Relaxed structures: P-6m2 NbN(10-10) on P213 RhSi(100)

5 cells of NbN(10-10) on 2 of RhSi(100), with [1-21-6] along [011]; the film is strained by +3.0% and +0.4% in the plane and −0.8% along its normal. The learned potential PET-MAD placed the film on the substrate, for up to three pairs of terminations. DFT then relaxed up to 6 Å on each side of the interface, with the rest of the substrate held and the rest of the film rigid, and the same atoms of each slab alone.

The interface (25 N, 25 Nb, 20 Rh and 20 Si atoms), relaxed in r2SCAN+rVV10:
90
Lattice="4.6776 4.6776 0 -4.6776 4.6776 0 0 0 35.84" pbc="T T F"
Si -0.51 1.924 6.59
Rh 1.879 2.722 6.608
Si -0.51 6.602 6.59
Rh 1.879 7.4 6.608
Si -2.75 5.088 7.255
Si 1.928 5.088 7.255
Rh -0.437 4.27 7.389
Rh 4.241 4.27 7.389
Si -1.905 2.77 8.805
Si -1.905 7.448 8.805
Rh 0.424 1.891 8.859
Rh 0.424 6.569 8.859
Si -4.247 4.249 9.663
Si 0.431 4.249 9.663
Rh -1.906 5.128 9.697
Rh 2.772 5.128 9.697
Si -0.439 1.909 11.145
Rh -2.784 2.797 11.131
Rh 1.894 2.797 11.131
Si -0.439 6.587 11.145
Rh 4.206 4.213 12.022
Si -2.755 5.109 11.99
Si 1.894 5.1 11.996
Rh -0.485 4.21 12.055
Rh 0.512 1.833 13.417
Rh 0.467 6.558 13.401
Si -1.856 7.388 13.496
Si -1.942 2.806 13.553
Si -4.133 4.17 14.219
Si 0.454 4.281 14.341
Rh 2.745 5.241 14.355
Rh -1.869 5.04 14.503
Rh 1.893 2.76 15.697
Si -0.42 1.942 15.757
Rh -0.41 8.818 16.275
Rh -2.632 2.715 16.46
Rh -0.255 4.271 16.714
Si 2.053 4.977 16.697
Si -3.116 5.297 16.715
Si -0.651 6.562 16.768
N 2.835 4.751 18.403
N -3.525 5.648 18.462
N -2.688 2.854 18.563
N -0.814 6.631 18.555
N 0.103 3.79 18.664
Nb -0.84 1.948 19.159
Nb 1.979 2.855 19.18
Nb -1.722 4.709 19.238
Nb 1.035 5.666 19.233
Nb 0.131 8.478 19.16
N 0.592 2.38 20.878
N -3.161 4.267 20.893
N -0.347 5.213 20.922
N 2.465 6.136 20.88
N -1.288 8.022 20.862
Nb -0.348 0.524 21.719
Nb -1.281 3.325 21.741
Nb 1.523 4.266 21.737
Nb -2.221 6.144 21.738
Nb 0.585 7.084 21.738
N -2.687 2.865 23.42
N 0.12 3.8 23.42
N 2.926 4.736 23.42
N -3.622 5.671 23.42
N -0.816 6.607 23.42
Nb -0.816 1.929 24.264
Nb 1.991 2.865 24.264
Nb -1.751 4.736 24.264
Nb 1.055 5.671 24.264
Nb 0.12 8.478 24.264
N 0.589 2.398 25.948
N -3.153 4.269 25.948
N -0.346 5.204 25.948
N 2.461 6.14 25.948
N -1.282 8.011 25.948
Nb -0.348 0.526 26.806
Nb -1.284 3.333 26.806
Nb 1.523 4.268 26.806
Nb -2.22 6.139 26.806
Nb 0.587 7.075 26.806
N -2.686 2.864 28.495
N 0.12 3.799 28.495
N 2.927 4.735 28.495
N -3.622 5.67 28.495
N -0.815 6.606 28.495
Nb -0.815 1.929 29.286
Nb 1.992 2.865 29.286
Nb -1.75 4.736 29.286
Nb 1.056 5.671 29.286
Nb 0.121 8.478 29.286

The strained slab of P-6m2 NbN(10-10) alone (25 N and 25 Nb atoms), relaxed in r2SCAN+rVV10:
50
Lattice="4.6776 4.6776 0 -4.6776 4.6776 0 0 0 24" pbc="T T F"
N -2.668 2.852 6.657
N 0.138 3.787 6.657
N 2.945 4.723 6.657
N -3.604 5.658 6.657
N -0.797 6.594 6.657
Nb -0.797 1.916 7.224
Nb 2.009 2.852 7.224
Nb -1.733 4.723 7.224
Nb 1.074 5.658 7.224
Nb 0.138 8.465 7.224
N 0.606 2.384 8.994
N -3.136 4.255 8.994
N -0.33 5.19 8.994
N 2.477 6.126 8.994
N -1.265 7.997 8.994
Nb -0.33 0.513 9.819
Nb -1.265 3.319 9.819
Nb 1.541 4.255 9.819
Nb -2.201 6.126 9.819
Nb 0.606 7.061 9.819
N -2.668 2.852 11.52
N 0.138 3.787 11.52
N 2.945 4.723 11.52
N -3.604 5.658 11.52
N -0.797 6.594 11.52
Nb -0.797 1.916 12.364
Nb 2.009 2.852 12.364
Nb -1.733 4.723 12.364
Nb 1.074 5.658 12.364
Nb 0.138 8.465 12.364
N 0.608 2.385 14.048
N -3.135 4.256 14.048
N -0.328 5.191 14.048
N 2.479 6.127 14.048
N -1.264 7.998 14.048
Nb -0.33 0.513 14.906
Nb -1.266 3.32 14.906
Nb 1.541 4.255 14.906
Nb -2.201 6.126 14.906
Nb 0.605 7.062 14.906
N -2.668 2.851 16.595
N 0.139 3.786 16.595
N 2.945 4.722 16.595
N -3.603 5.657 16.595
N -0.797 6.593 16.595
Nb -0.797 1.916 17.386
Nb 2.01 2.852 17.386
Nb -1.732 4.723 17.386
Nb 1.074 5.658 17.386
Nb 0.139 8.465 17.386
